Relaxed structures from a DFT study of interstitial H near the interface of nitrided SiO2 on the polar faces of 4H-SiC

They can include metastable forms and reference structures, such as a clean host or a free molecule. Learned potentials proposed many of the starting structures, and made any amorphous part.

A periodic cell (C166H7N26O124Si244, charge +1), relaxed in HSE06:
567
Lattice="10.6704 11.089 0 -11.524 11.089 0 -0.4669 -0.38 26.8402" pbc="T T T"
C -3.535 11.788 0.56
C 7.566 11.788 0.562
C 3.29 7.29 0.709
C 0.205 7.942 0.699
C -9.491 13.149 0.734
C 1.607 13.148 0.73
C 2.863 18.381 0.707
C -0.221 19.033 0.697
C -0.965 2.938 0.825
C -4.759 6.516 0.768
C -1.392 14.026 0.82
C -5.185 17.604 0.767
C 1.216 5.057 0.891
N -2.722 8.784 0.916
N 8.377 8.785 0.914
N -5.691 9.565 0.897
N 5.409 9.564 0.897
N -0.552 10.967 0.923
N 10.547 10.969 0.926
C 0.79 16.147 0.885
N -1.848 5.822 1.038
N -8.646 10.249 0.969
N 2.452 10.246 0.967
N -6.516 12.465 0.954
N 4.583 12.464 0.952
N -4.427 14.695 0.998
N 6.672 14.696 1
N -7.329 15.371 1.003
N 3.77 15.372 1
N -2.274 16.911 1.032
Si -6.07 7.853 1.305
Si 5.029 7.852 1.305
Si 1.993 8.548 1.35
Si -1.05 9.285 1.317
Si -3.993 10.006 1.276
Si 7.106 10.006 1.276
Si -1.793 12.221 1.326
Si 9.305 12.222 1.33
Si -1.476 20.376 1.318
Si 0.767 3.33 1.448
Si 2.947 5.515 1.447
Si -3.05 7.074 1.425
Si -6.957 10.757 1.388
Si 4.141 10.756 1.385
Si -9.945 11.413 1.381
Si 1.152 11.411 1.377
Si -4.84 12.99 1.371
Si 6.259 12.99 1.371
Si -7.763 13.677 1.387
Si 3.336 13.677 1.383
Si 0.341 14.419 1.442
Si 2.521 16.606 1.443
Si -3.476 18.164 1.421
Si 1.566 19.638 1.35
Si -2.32 4.134 1.457
Si -0.16 6.247 1.49
Si -2.747 15.223 1.452
Si -5.68 15.865 1.457
Si 5.418 15.866 1.457
Si -0.586 17.337 1.485
C -6.104 7.772 3.217
C 4.994 7.771 3.217
C 1.991 8.494 3.246
C -0.971 9.235 3.228
C -3.968 10.028 3.204
C 7.131 10.029 3.204
C -1.84 12.22 3.229
C 9.259 12.222 3.235
C 1.565 19.586 3.247
C -1.397 20.328 3.23
C 0.748 3.332 3.316
C -2.264 4.086 3.323
C 2.882 5.563 3.315
C -0.12 6.285 3.341
C -3.119 7.055 3.3
C -6.955 10.732 3.272
C 4.142 10.732 3.269
C -9.945 11.468 3.271
C 1.152 11.466 3.265
C -4.813 12.943 3.261
C 6.286 12.944 3.261
C -7.811 13.679 3.282
C 3.287 13.679 3.276
C 0.321 14.421 3.308
C -2.691 15.175 3.317
C -5.667 15.916 3.322
C 5.431 15.917 3.322
C 2.457 16.654 3.31
C -0.546 17.376 3.335
C -3.545 18.145 3.295
Si 0.301 1.604 3.903
Si 2.454 3.828 3.93
Si -0.549 4.559 3.941
Si -3.539 5.326 3.939
Si 4.583 6.062 3.919
Si 1.59 6.785 3.922
Si -1.408 7.536 3.921
Si -4.399 8.297 3.874
Si 6.7 8.298 3.87
Si -7.388 9.004 3.877
Si 3.709 9.004 3.874
Si 0.722 9.738 3.884
Si -2.259 10.484 3.857
Si 8.84 10.488 3.861
Si -5.247 11.227 3.892
Si 5.85 11.228 3.89
Si -8.237 11.957 3.908
Si 2.86 11.958 3.902
Si -0.126 12.692 3.894
Si -3.115 13.44 3.9
Si 7.982 13.44 3.906
Si -6.097 14.176 3.912
Si 5.001 14.177 3.909
Si 2.028 14.918 3.923
Si -0.975 15.649 3.932
Si -3.965 16.417 3.932
Si 4.157 17.151 3.918
Si 1.165 17.876 3.92
Si -1.834 18.627 3.916
Si 0.296 20.828 3.888
C 0.301 1.607 5.797
C 2.447 3.833 5.816
C -0.547 4.566 5.822
C -3.537 5.32 5.821
C 4.578 6.062 5.807
C 1.586 6.789 5.813
C -1.408 7.533 5.809
C -4.402 8.28 5.782
C 6.696 8.282 5.777
C -7.387 9.002 5.784
C 3.709 9.002 5.781
C 0.725 9.735 5.781
C -2.261 10.477 5.764
C 8.838 10.483 5.769
C -5.248 11.224 5.792
C 5.848 11.225 5.789
C -8.234 11.961 5.803
C 2.862 11.962 5.795
C -0.127 12.695 5.785
C -3.111 13.438 5.791
C 7.986 13.438 5.8
C -6.093 14.18 5.802
C 5.005 14.181 5.796
C 2.02 14.924 5.805
C -0.974 15.658 5.81
C -3.965 16.413 5.811
C 4.154 17.151 5.803
C 1.161 17.881 5.809
C -1.835 18.627 5.802
C 0.302 20.827 5.788
Si 0.737 3.333 6.421
Si -2.261 4.078 6.422
Si 2.873 5.562 6.423
Si -0.127 6.3 6.422
Si -3.119 7.047 6.425
Si -6.103 7.782 6.422
Si 4.996 7.785 6.415
Si 2.005 8.513 6.423
Si -0.979 9.255 6.416
Si -3.968 9.995 6.409
Si 7.129 9.998 6.406
Si -6.956 10.724 6.415
Si 4.139 10.728 6.411
Si -9.941 11.46 6.41
Si 1.154 11.458 6.398
Si -1.833 12.196 6.394
Si 9.265 12.202 6.408
Si -4.814 12.946 6.415
Si 6.278 12.947 6.416
Si -7.798 13.685 6.419
Si 3.3 13.689 6.411
Si 0.31 14.423 6.409
Si -2.689 15.172 6.406
Si -5.669 15.912 6.419
Si 5.424 15.911 6.424
Si 2.45 16.652 6.418
Si -0.554 17.393 6.412
Si -3.544 18.139 6.418
Si 1.582 19.602 6.428
Si -1.405 20.348 6.416
C -1.404 1.112 8.296
C 0.74 3.336 8.31
C -2.263 4.081 8.303
C -5.251 4.82 8.312
C 2.873 5.562 8.31
C -0.13 6.301 8.305
C -3.117 7.042 8.319
C -6.105 7.775 8.315
C 4.995 7.779 8.306
C -9.091 8.513 8.328
C 2.001 8.511 8.322
C -0.977 9.256 8.312
C -3.97 9.991 8.305
C 7.128 9.995 8.299
C -6.958 10.722 8.314
C 4.136 10.725 8.307
C -9.938 11.459 8.297
C 1.156 11.452 8.278
C -1.832 12.19 8.273
C -4.813 12.95 8.305
C 6.275 12.949 8.304
C -7.794 13.688 8.307
C 3.304 13.693 8.289
C 0.309 14.426 8.291
C -2.694 15.178 8.279
C -5.671 15.911 8.308
C 2.451 16.652 8.297
C -0.559 17.399 8.289
C -3.54 18.135 8.312
C -1.403 20.351 8.31
Si -0.986 2.842 8.899
Si -3.972 3.589 8.93
Si 1.158 5.083 8.911
Si -1.831 5.804 8.938
Si -4.827 6.544 8.944
Si 3.291 7.289 8.937
Si -2.685 8.77 8.94
Si -5.676 9.49 8.945
Si 5.42 9.498 8.936
Si 2.427 10.236 8.948
Si -11.639 10.982 8.939
Si -0.542 10.981 8.931
Si -3.533 11.714 8.928
Si 7.555 11.719 8.925
Si -6.516 12.446 8.922
Si 4.565 12.454 8.929
Si -9.498 13.173 8.908
Si 1.607 13.166 8.881
Si -1.429 13.925 8.86
Si -4.387 14.68 8.927
Si -7.371 15.418 8.931
Si 3.715 15.415 8.945
Si 0.737 16.185 8.887
Si -2.253 16.894 8.928
Si -5.247 17.638 8.934
Si -3.11 19.863 8.934
Si -7.809 7.278 8.957
Si 0.29 8.017 8.955
Si -8.668 10.236 8.959
Si -0.134 19.11 8.951
C 1.615 13.153 10.741
C -1.437 13.921 10.709
C 0.738 16.197 10.747
C -0.979 2.845 10.777
C -3.97 3.591 10.818
C 1.165 5.092 10.797
C -1.83 5.799 10.839
C -4.825 6.542 10.841
C 3.289 7.293 10.843
C -2.684 8.777 10.833
C -5.684 9.48 10.847
C 5.413 9.488 10.835
C -11.633 10.992 10.843
C -0.535 10.986 10.835
C -3.529 11.717 10.825
C 7.551 11.725 10.815
C -6.508 12.438 10.817
C 4.554 12.451 10.821
C -9.484 13.168 10.793
C -4.379 14.685 10.822
C -7.363 15.422 10.841
C -2.249 16.89 10.83
C -5.243 17.638 10.83
C -3.109 19.872 10.828
C -7.82 7.27 10.864
C 0.276 8.005 10.871
C -8.678 10.234 10.877
C 2.417 10.226 10.859
C 3.716 15.416 10.854
C -0.148 19.107 10.86
Si 0.306 14.423 11.136
Si 0.75 3.338 11.276
Si -1.405 1.13 11.422
Si -2.255 4.065 11.426
Si 2.869 5.579 11.417
Si -3.113 7.049 11.435
Si -3.978 9.998 11.45
Si 7.116 10.002 11.441
Si 4.132 10.725 11.449
Si -1.81 12.23 11.429
Si -4.804 12.96 11.429
Si 6.255 12.957 11.422
Si -7.775 13.671 11.388
Si -2.65 15.152 11.43
Si -3.526 18.14 11.427
Si -5.239 4.819 11.474
Si -0.136 6.27 11.511
Si -6.115 7.748 11.493
Si 4.999 7.762 11.479
Si -9.115 8.492 11.488
Si 1.978 8.499 11.481
Si -0.983 9.279 11.474
Si -6.956 10.717 11.459
Si -9.944 11.479 11.52
Si 1.159 11.483 11.495
Si 3.271 13.688 11.453
Si -5.638 15.917 11.462
Si 2.415 16.629 11.488
Si -0.546 17.364 11.486
Si -1.407 20.367 11.474
C 0.307 14.416 12.859
C 0.808 3.344 13.095
C -1.414 1.156 13.295
C -2.244 4.037 13.314
C -3.106 7.061 13.3
C -3.992 10.01 13.335
C 7.098 10.011 13.325
C 4.12 10.705 13.337
C -1.789 12.256 13.327
C -4.815 12.97 13.298
C 6.222 12.963 13.287
C -7.75 13.685 13.32
C -2.611 15.137 13.348
C -3.518 18.154 13.29
C -5.204 4.83 13.391
C 2.88 5.563 13.385
C -6.135 7.723 13.415
C 4.982 7.735 13.4
C -9.134 8.485 13.372
C 1.961 8.47 13.365
C -0.989 9.31 13.382
C -6.967 10.719 13.35
C 3.25 13.699 13.36
C -5.592 15.93 13.376
C 2.392 16.59 13.426
C -0.554 17.341 13.44
C -1.416 20.405 13.383
Si 2.47 3.816 13.514
C -0.153 6.223 13.482
C -9.957 11.515 13.527
C 1.16 11.501 13.479
Si -2.741 2.342 13.891
Si -3.451 5.334 13.913
Si -7.42 8.982 13.93
Si 3.679 8.98 13.919
Si 8.782 10.546 13.931
Si -2.297 10.555 13.939
Si 5.805 11.243 13.931
Si -5.266 11.253 13.939
Si -0.066 12.928 13.883
Si -3.097 13.444 13.919
Si 1.781 14.823 13.876
Si -0.794 15.47 13.89
Si -3.834 16.428 13.912
Si 0.247 1.774 13.959
Si -0.503 4.358 13.97
Si 4.61 5.992 14.04
Si -1.434 7.59 13.965
Si -4.406 8.267 13.967
Si 6.709 8.272 13.957
Si -8.198 11.973 14
Si 2.896 11.976 13.992
Si -6.031 14.226 13.979
Si 4.975 14.213 13.982
Si -1.842 18.673 13.954
Si -6.554 5.96 14.055
Si 1.547 6.734 14.088
Si -10.385 9.733 14.076
Si 0.715 9.742 14.06
Si 1.137 17.82 14.085
C 0.308 14.385 15.174
C -0.066 3.049 15.386
H -4.388 8.265 15.447
H 6.716 8.264 15.437
O -3.103 5.448 15.518
O 3.489 8.928 15.539
O 7.882 13.269 15.526
O -3.559 16.549 15.525
O -7.622 8.954 15.55
O -2.553 10.741 15.571
O 8.53 10.748 15.561
O -7.884 12.116 15.609
O 3.191 12.055 15.614
O -3.13 13.28 15.556
O 4.556 5.682 15.669
N -1.595 7.795 15.674
N -5.226 11.515 15.677
N 5.838 11.484 15.673
N -6.131 14.212 15.73
N 4.928 14.187 15.742
O 4.119 16.76 15.692
N -2.019 18.871 15.663
H 0.931 3.335 15.757
N 0.744 9.423 15.801
N 0.304 20.516 15.815
N 1.638 6.785 15.859
N 1.204 17.888 15.863
H -0.711 2.872 16.237
Si -3.602 11.848 16.186
Si 7.454 11.833 16.172
Si -8.972 8.44 16.292
Si 2.136 8.437 16.284
Si -6.455 12.578 16.28
Si 4.604 12.55 16.281
H 0.292 14.356 16.261
Si -2.107 6.339 16.432
Si -2.53 17.415 16.427
O -0.732 5.475 16.714
Si -0.614 8.795 16.694
Si -6.5 15.599 16.721
Si 4.582 15.579 16.731
O -1.161 16.539 16.692
Si -1.049 19.867 16.697
Si 0.614 6.28 17.195
Si 0.183 17.35 17.181
O -4.967 5.172 17.694
O -2.886 6.781 17.741
O 0.043 7.71 17.718
O 7.465 11.965 17.748
O -5.401 16.284 17.698
O -3.302 17.867 17.741
O -0.402 18.775 17.719
O -8.52 8.445 17.817
O 2.591 8.427 17.809
O -1.302 9.722 17.819
O -3.619 11.955 17.763
O -7.598 15.024 17.808
O 3.5 15.02 17.841
O -1.749 20.792 17.821
O -6.611 12.626 17.89
O 4.456 12.6 17.895
Si -4.225 6.344 18.521
Si -4.643 17.449 18.524
O 1.161 5.674 18.614
O 0.728 16.752 18.608
O -5.144 7.665 18.697
O 5.963 7.682 18.697
Si -7.523 13.687 18.744
O 0.295 0.66 18.806
O -0.168 11.775 18.85
Si 3.563 13.672 18.753
O -9.001 13.079 18.941
O 2.076 13.084 18.955
Si -1.087 10.487 19.223
Si 10.019 10.489 19.208
Si 2.461 8.868 19.344
O -5.084 10.333 19.302
O 6.036 10.343 19.308
O 2.046 10.428 19.344
Si -3.913 11.459 19.264
Si 7.193 11.482 19.257
Si -8.635 8.86 19.359
O -9.017 10.429 19.388
Si -9.796 11.838 19.561
Si 1.284 11.841 19.569
Si -5.568 8.833 19.738
Si 5.532 8.85 19.736
O -2.541 10.812 19.767
O 8.581 10.868 19.758
O -3.65 5.803 19.92
O -4.079 16.899 19.924
Si 0.683 6.388 20.037
O -7.157 8.764 19.984
O 3.941 8.801 19.969
Si 0.252 17.468 20.029
O -0.953 6.213 20.121
O 1.429 7.849 20.081
O -4.113 12.804 20.13
O 6.983 12.826 20.12
O -1.383 17.294 20.119
O 0.992 18.933 20.081
O -6.907 13.892 20.212
O 4.186 13.863 20.221
O -0.379 9.835 20.565
O -0.805 20.934 20.557
Si -2.719 16.593 20.747
Si -2.29 5.512 20.75
O -2.604 14.965 20.838
O -2.172 3.885 20.854
O -4.876 8.466 21.14
O 6.204 8.469 21.144
O -10.111 11.984 21.155
O 1.007 11.96 21.171
Si -3.188 2.708 21.328
Si -3.611 13.787 21.327
O 1.191 5.679 21.403
O 0.762 16.762 21.398
Si -6.401 13.706 21.736
Si 4.697 13.699 21.742
Si -10.889 10.71 21.825
Si 0.213 10.693 21.834
O -4.98 14.471 21.878
O 6.112 14.477 21.878
O 7.629 10.407 22.149
O -2.532 6.119 22.217
O -3.478 10.416 22.162
O -6.09 12.17 22.164
O 5.022 12.167 22.177
O -2.956 17.187 22.22
O -2.472 1.834 22.49
Si -4.481 9.208 22.501
Si 6.621 9.207 22.501
O -2.888 12.924 22.493
O -7.535 14.216 22.749
O -0.569 0.084 22.77
O -9.836 9.948 22.793
O 1.259 9.926 22.805
O -0.994 11.163 22.773
O 3.563 14.209 22.754
Si 1.294 5.782 23.008
Si -2.552 11.423 23.004
Si 8.541 11.423 22.997
Si 0.866 16.869 23.003
O -5.765 9.821 23.255
O 5.349 9.823 23.273
O 7.351 8.144 23.424
O -3.756 8.152 23.436
O 1.84 4.368 23.531
Si -3.365 6.602 23.493
O 2.34 6.918 23.467
Si -6.234 11.332 23.541
O 1.413 15.457 23.529
Si -3.789 17.682 23.49
O 1.913 18.007 23.461
Si 4.868 11.33 23.553
O -4.696 5.704 23.689
O -5.123 16.789 23.688
O -0.093 6.111 23.758
O -0.518 17.201 23.756
O -7.792 11.31 23.882
O 3.307 11.3 23.879
Si 3.188 3.664 24.035
Si 2.761 14.754 24.035
Si -9.061 10.37 24.159
Si 2.038 10.363 24.164
O -2.901 11.108 24.57
O 8.186 11.105 24.561
O -6.514 7.32 24.691
O 4.585 7.317 24.693
O 4.197 4.684 24.78
Si -5.806 5.868 24.839
Si 5.293 5.865 24.84
O -2.454 6.536 24.805
Si -8.109 7.529 24.798
Si 2.991 7.526 24.804
O -5.376 11.959 24.785
O 5.715 11.962 24.801
O 3.769 15.775 24.779
O -2.881 17.621 24.805
O -8.542 9.06 24.921
O 2.56 9.057 24.934
Si -0.972 6.048 25.113
O -10.007 11.234 25.134
O 1.092 11.232 25.134
O -8.874 13.634 25.072
O 2.222 13.634 25.072
Si -1.397 17.137 25.111
O -0.044 2.173 25.237
O -0.472 13.258 25.233
O -2.814 2.36 25.371
O -3.244 13.452 25.369
O -1.121 4.472 25.496
Si -3.917 11.954 25.521
Si 7.18 11.953 25.523
O -1.545 15.56 25.492
Si 1.433 1.662 25.694
Si 1.006 12.75 25.692
Si -1.357 2.913 25.848
Si -1.784 14.001 25.843
O 2.544 6.718 26.146
O -0.299 7.137 26.148
O 2.115 17.814 26.143
O -0.727 18.228 26.146
O -4.994 5.875 26.229
O -5.419 16.96 26.229
H 0.786 4.683 26.642
H 0.362 15.773 26.636
